Relaxed structures from a DFT study of cyclo[C(CH2CH3)CH2CH2CH2CH] adsorbed on Ru/Si-terminated CsCl-type RuSi(110)

They can include metastable forms and reference structures, such as a clean host or a free molecule. Learned potentials proposed many of the starting structures, and made any amorphous part.

A slab (C7H12Ru32Si32), relaxed in rev-vdW-DF2 with the first 32 atoms held:
83
Lattice="10.1525 0 0 -3.3842 9.5719 0 0 0 25" pbc="T T F"
Ru 0.846 1.196 6
Si 3.384 1.196 6
Ru 5.922 1.196 6
Si 8.46 1.196 6
Si 0 3.59 6
Ru 2.538 3.59 6
Si 5.076 3.59 6
Ru 7.614 3.59 6
Ru -0.846 5.982 6
Si 1.692 5.982 6
Ru 4.23 5.982 6
Si 6.768 5.982 6
Si -1.692 8.375 6
Ru 0.846 8.375 6
Si 3.384 8.375 6
Ru 5.922 8.375 6
Si 0 0 8.072
Ru 2.538 0 8.072
Si 5.076 0 8.072
Ru 7.614 0 8.072
Ru -0.846 2.393 8.072
Si 1.692 2.393 8.072
Ru 4.23 2.393 8.072
Si 6.768 2.393 8.072
Si -1.692 4.786 8.072
Ru 0.846 4.786 8.072
Si 3.384 4.786 8.072
Ru 5.922 4.786 8.072
Ru -2.538 7.179 8.072
Si 0 7.179 8.072
Ru 2.538 7.179 8.072
Si 5.076 7.179 8.072
Ru 0.848 1.196 10.077
Ru 5.924 1.188 10.098
Ru 2.537 3.597 10.096
Ru 7.611 3.591 10.077
Ru -0.837 5.986 10.096
Ru 4.184 6.016 10.142
Ru 0.892 8.343 10.139
Ru 5.915 8.373 10.1
Si 3.379 1.208 10.18
Si 8.461 1.196 10.164
Si -0.003 3.586 10.164
Si 5.08 3.58 10.181
Si 1.692 5.985 10.224
Si 6.78 5.984 10.182
Si -1.702 8.375 10.182
Si 3.383 8.371 10.224
Ru 2.533 0.005 12.11
Ru 7.632 0.013 12.138
Ru 4.232 2.392 12.133
Ru 9.301 2.39 12.102
Ru 0.828 4.759 12.134
Ru 5.925 4.789 12.11
Ru -2.53 7.177 12.136
Si 5.067 0.007 12.2
Si 3.392 4.77 12.201
Si -0.009 7.188 12.221
Si 5.102 7.183 12.219
Si 0.023 0.01 12.275
Si 1.688 2.372 12.274
Si 6.769 2.42 12.264
Si 8.44 4.774 12.265
Ru 2.526 7.171 12.385
H 0.836 4.96 14.247
H 4.141 9.543 14.303
C 3.124 6.687 14.633
H 4.163 7.008 14.73
H 4.939 0.154 14.756
H 3.182 4.457 14.796
C 2.065 7.605 14.786
H -0.115 7.133 14.892
C 1.206 5.373 15.226
C 7.035 0.008 15.308
C 2.733 5.354 15.251
C 0.853 6.856 15.343
C 2.236 9.03 15.28
H 7.047 1.063 15.614
H 0.735 4.741 15.993
H 4.305 9.005 15.981
H 3.089 5.381 16.301
H 1.858 9.024 16.321
H 0.777 7.129 16.414

A slab (C7H12Ru32Si32), relaxed in rev-vdW-DF2 with the first 32 atoms held:
83
Lattice="10.1525 0 0 -3.3842 9.5719 0 0 0 25" pbc="T T F"
Ru 0.846 1.196 6
Si 3.384 1.196 6
Ru 5.922 1.196 6
Si 8.46 1.196 6
Si 0 3.59 6
Ru 2.538 3.59 6
Si 5.076 3.59 6
Ru 7.614 3.59 6
Ru -0.846 5.982 6
Si 1.692 5.982 6
Ru 4.23 5.982 6
Si 6.768 5.982 6
Si -1.692 8.375 6
Ru 0.846 8.375 6
Si 3.384 8.375 6
Ru 5.922 8.375 6
Si 0 0 8.072
Ru 2.538 0 8.072
Si 5.076 0 8.072
Ru 7.614 0 8.072
Ru -0.846 2.393 8.072
Si 1.692 2.393 8.072
Ru 4.23 2.393 8.072
Si 6.768 2.393 8.072
Si -1.692 4.786 8.072
Ru 0.846 4.786 8.072
Si 3.384 4.786 8.072
Ru 5.922 4.786 8.072
Ru -2.538 7.179 8.072
Si 0 7.179 8.072
Ru 2.538 7.179 8.072
Si 5.076 7.179 8.072
Ru 0.85 1.197 10.096
Ru 5.873 1.229 10.139
Ru 2.581 3.555 10.137
Ru 7.609 3.583 10.095
Ru -0.846 5.981 10.077
Ru 4.227 5.974 10.095
Ru 0.847 8.385 10.094
Ru 5.921 8.374 10.077
Si 3.383 1.194 10.216
Si 8.472 1.195 10.18
Si -0.012 3.589 10.181
Si 5.073 3.59 10.227
Si 1.687 5.995 10.178
Si 6.77 5.984 10.167
Si -1.694 8.374 10.169
Si 3.39 8.366 10.181
Ru 9.305 2.393 12.136
Ru 0.847 4.789 12.106
Ru 5.942 4.816 12.132
Ru -2.537 7.177 12.108
Ru 2.533 7.187 12.133
Ru -0.858 9.549 12.133
Ru 4.241 9.565 12.11
Si 5.088 0 12.218
Si 1.674 2.394 12.207
Si 6.777 2.372 12.204
Si 3.388 4.826 12.201
Si -1.668 4.801 12.278
Si -0.006 7.151 12.27
Si 5.081 7.195 12.298
Si 6.756 9.56 12.283
Ru 4.223 2.398 12.375
H -0.346 9.564 14.337
H 5.855 4.208 14.449
C 3.441 2.832 14.562
H 3.232 3.903 14.634
C 4.766 2.355 14.687
H 1.468 1.819 14.85
H 5.418 0.24 14.911
H 6.875 2.836 14.904
C 5.889 3.295 15.086
C 3.242 0.555 15.284
C 4.717 0.974 15.344
C 2.485 1.883 15.265
H -0.446 9.454 16.098
H 2.381 2.271 16.298
H 5.016 1.097 16.402
C 5.79 3.741 16.551
H 4.818 4.219 16.752
H 6.581 4.471 16.775
H 5.909 2.899 17.249

A slab (C7H12Ru32Si32), relaxed in rev-vdW-DF2 with the first 32 atoms held:
83
Lattice="10.1525 0 0 -3.3842 9.5719 0 0 0 25" pbc="T T F"
Ru 0.846 1.196 6
Si 3.384 1.196 6
Ru 5.922 1.196 6
Si 8.46 1.196 6
Si 0 3.59 6
Ru 2.538 3.59 6
Si 5.076 3.59 6
Ru 7.614 3.59 6
Ru -0.846 5.982 6
Si 1.692 5.982 6
Ru 4.23 5.982 6
Si 6.768 5.982 6
Si -1.692 8.375 6
Ru 0.846 8.375 6
Si 3.384 8.375 6
Ru 5.922 8.375 6
Si 0 0 8.072
Ru 2.538 0 8.072
Si 5.076 0 8.072
Ru 7.614 0 8.072
Ru -0.846 2.393 8.072
Si 1.692 2.393 8.072
Ru 4.23 2.393 8.072
Si 6.768 2.393 8.072
Si -1.692 4.786 8.072
Ru 0.846 4.786 8.072
Si 3.384 4.786 8.072
Ru 5.922 4.786 8.072
Ru -2.538 7.179 8.072
Si 0 7.179 8.072
Ru 2.538 7.179 8.072
Si 5.076 7.179 8.072
Ru 0.852 1.203 10.095
Ru 5.875 1.232 10.139
Ru 2.584 3.56 10.138
Ru 7.606 3.585 10.094
Ru -0.845 5.983 10.077
Ru 4.231 5.978 10.097
Ru 0.851 8.383 10.095
Ru 5.923 8.377 10.076
Si 3.384 1.199 10.226
Si 8.471 1.194 10.181
Si -0.014 3.59 10.179
Si 5.078 3.591 10.218
Si 1.689 5.994 10.181
Si 6.77 5.985 10.169
Si -1.693 8.374 10.167
Si 3.39 8.365 10.181
Ru 9.296 2.395 12.133
Ru 0.843 4.785 12.107
Ru 5.942 4.806 12.133
Ru -2.536 7.178 12.108
Ru 2.538 7.18 12.136
Ru -0.868 9.543 12.13
Ru 4.241 9.565 12.11
Si 1.656 2.376 12.203
Si 6.773 2.382 12.217
Si 3.378 4.803 12.207
Si 1.715 9.569 12.203
Si -1.668 4.801 12.271
Si -0.006 7.151 12.277
Si 5.083 7.195 12.284
Si 6.755 9.563 12.296
Ru 4.225 2.398 12.377
H 6.09 4.327 14.337
H 3.078 0.252 14.46
H 2.478 2.822 14.636
C 3.557 2.987 14.567
C 4.455 1.901 14.692
H 6.666 2.006 14.912
H 3.843 5.187 14.851
H 1.332 9.326 14.905
C 3.951 0.527 15.093
C 5.738 2.416 15.346
C 5.633 3.945 15.286
C 4.126 4.208 15.268
H 6.165 4.46 16.098
H 3.728 4.178 16.302
H 5.727 2.094 16.404
C 3.507 0.468 16.56
H 2.731 1.22 16.768
H -0.297 9.048 16.783
H 4.343 0.638 17.253

A slab (C7H12Ru32Si32), relaxed in rev-vdW-DF2 with the first 32 atoms held:
83
Lattice="10.1525 0 0 -3.3842 9.5719 0 0 0 25" pbc="T T F"
Ru 0.846 1.196 6
Si 3.384 1.196 6
Ru 5.922 1.196 6
Si 8.46 1.196 6
Si 0 3.59 6
Ru 2.538 3.59 6
Si 5.076 3.59 6
Ru 7.614 3.59 6
Ru -0.846 5.982 6
Si 1.692 5.982 6
Ru 4.23 5.982 6
Si 6.768 5.982 6
Si -1.692 8.375 6
Ru 0.846 8.375 6
Si 3.384 8.375 6
Ru 5.922 8.375 6
Si 0 0 8.072
Ru 2.538 0 8.072
Si 5.076 0 8.072
Ru 7.614 0 8.072
Ru -0.846 2.393 8.072
Si 1.692 2.393 8.072
Ru 4.23 2.393 8.072
Si 6.768 2.393 8.072
Si -1.692 4.786 8.072
Ru 0.846 4.786 8.072
Si 3.384 4.786 8.072
Ru 5.922 4.786 8.072
Ru -2.538 7.179 8.072
Si 0 7.179 8.072
Ru 2.538 7.179 8.072
Si 5.076 7.179 8.072
Ru 0.852 1.202 10.097
Ru 5.879 1.231 10.138
Ru 2.587 3.556 10.139
Ru 7.612 3.587 10.096
Ru -0.845 5.984 10.076
Ru 4.227 5.973 10.092
Ru 0.848 8.384 10.095
Ru 5.922 8.377 10.077
Si 3.387 1.196 10.226
Si 8.472 1.197 10.181
Si -0.012 3.59 10.182
Si 5.077 3.593 10.216
Si 1.686 5.991 10.18
Si 6.769 5.983 10.167
Si -1.694 8.372 10.168
Si 3.389 8.363 10.179
Ru -0.845 2.391 12.137
Ru 0.835 4.795 12.11
Ru 5.934 4.81 12.129
Ru 2.543 7.168 12.132
Ru 7.609 7.176 12.109
Ru -0.864 9.539 12.132
Ru 4.23 9.57 12.107
Si 1.68 2.417 12.205
Si 6.785 2.394 12.212
Si 3.372 4.786 12.217
Si 1.691 9.53 12.199
Si -1.681 4.794 12.286
Si -0.007 7.162 12.294
Si 5.08 7.206 12.273
Si 6.744 9.554 12.273
Ru 4.231 2.386 12.377
H 2.652 0.479 14.39
H 5.27 4.829 14.39
H 5.288 0.91 14.618
C 5.018 1.968 14.562
C 3.667 2.371 14.681
H 1.584 1.795 14.904
H 6.928 3.086 14.877
H 2.901 4.443 14.921
C 2.59 1.37 15.059
C 5.915 2.957 15.287
C 5.085 4.243 15.321
C 3.634 3.743 15.356
H 5.341 4.912 16.156
H 6.037 2.559 16.314
H 3.325 3.591 16.408
C 2.727 0.873 16.504
H 1.958 0.115 16.714
H 3.713 0.412 16.67
H 2.602 1.686 17.233

A slab (C7H12Ru32Si32), relaxed in rev-vdW-DF2 with the first 32 atoms held:
83
Lattice="10.1525 0 0 -3.3842 9.5719 0 0 0 25" pbc="T T F"
Ru 0.846 1.196 6
Si 3.384 1.196 6
Ru 5.922 1.196 6
Si 8.46 1.196 6
Si 0 3.59 6
Ru 2.538 3.59 6
Si 5.076 3.59 6
Ru 7.614 3.59 6
Ru -0.846 5.982 6
Si 1.692 5.982 6
Ru 4.23 5.982 6
Si 6.768 5.982 6
Si -1.692 8.375 6
Ru 0.846 8.375 6
Si 3.384 8.375 6
Ru 5.922 8.375 6
Si 0 0 8.072
Ru 2.538 0 8.072
Si 5.076 0 8.072
Ru 7.614 0 8.072
Ru -0.846 2.393 8.072
Si 1.692 2.393 8.072
Ru 4.23 2.393 8.072
Si 6.768 2.393 8.072
Si -1.692 4.786 8.072
Ru 0.846 4.786 8.072
Si 3.384 4.786 8.072
Ru 5.922 4.786 8.072
Ru -2.538 7.179 8.072
Si 0 7.179 8.072
Ru 2.538 7.179 8.072
Si 5.076 7.179 8.072
Ru 0.855 1.199 10.091
Ru 5.879 1.221 10.139
Ru 2.596 3.551 10.145
Ru 7.609 3.584 10.089
Ru -0.845 5.98 10.077
Ru 4.22 5.979 10.094
Ru 0.841 8.384 10.1
Ru 5.916 8.38 10.08
Si 3.388 1.193 10.226
Si 8.471 1.197 10.175
Si -0.009 3.595 10.177
Si 5.078 3.586 10.231
Si 1.689 5.994 10.181
Si 6.767 5.982 10.162
Si -1.696 8.37 10.169
Si 3.384 8.364 10.185
Ru -0.843 2.401 12.122
Ru 0.856 4.789 12.107
Ru 5.937 4.824 12.125
Ru 2.525 7.183 12.141
Ru 7.608 7.166 12.105
Ru -0.881 9.551 12.139
Ru 4.237 9.568 12.113
Si 1.685 2.399 12.188
Si 6.791 2.422 12.175
Si 3.393 4.803 12.228
Si 1.685 9.544 12.225
Si -1.668 4.796 12.308
Si -0.012 7.155 12.288
Si 5.075 7.196 12.293
Si 6.743 9.551 12.261
Ru 4.257 2.351 12.392
H 2.416 0.277 14.273
H 7.352 0.713 14.542
C 3.718 2.834 14.614
H 6.547 3.22 14.699
H 3.893 3.906 14.739
C 4.795 1.935 14.786
H 1.51 2.522 14.766
H 1.313 9.284 14.993
C 2.739 0.732 15.249
C 2.466 2.237 15.237
C 6.151 2.386 15.299
C 4.256 0.641 15.391
C 7.197 1.287 15.475
H 8.171 1.717 15.751
H 2.183 0.18 16.02
H 6.904 0.567 16.254
H 2.417 2.611 16.28
H 5.949 2.823 16.3
H 4.526 0.673 16.466
